Relaxed surfaces of ZnS (Pa-3)

Miller indices refer to the conventional cell with roughly a = 6.6 Å. A slab's termination, or an adsorbate's site, needn't be the most stable one. Unless it was free, the lattice is the bulk crystal's, which may come from another functional.

A (100) slab (16 S and 16 Zn atoms), relaxed in r2SCAN:
32
Lattice="6.6219 0 0 0 6.6219 0 0 0 25.2682" pbc="T T F"
S 0.938 2.394 6.801
S 2.372 5.705 6.801
Zn 5.974 1.075 7.598
Zn 3.959 4.386 7.598
Zn 2.274 1.007 8.068
Zn 1.037 4.318 8.068
S 4.234 2.271 8.409
S 5.699 5.582 8.409
S 0.956 0.977 10.224
S 2.355 4.288 10.224
Zn 5.605 2.299 10.441
Zn 4.327 5.61 10.441
Zn 2.286 2.31 11.539
Zn 1.025 5.621 11.539
S 4.262 0.968 11.724
S 5.671 4.279 11.724
S 0.951 2.343 13.544
S 2.36 5.654 13.544
Zn 5.597 1.001 13.729
Zn 4.336 4.312 13.729
Zn 2.295 1.012 14.827
Zn 1.016 4.323 14.827
S 4.267 2.334 15.045
S 5.666 5.645 15.045
S 0.923 1.04 16.859
S 2.388 4.351 16.859
Zn 5.585 2.304 17.2
Zn 4.348 5.615 17.2
Zn 2.663 2.236 17.67
Zn 0.648 5.547 17.67
S 4.249 0.917 18.467
S 5.683 4.228 18.467
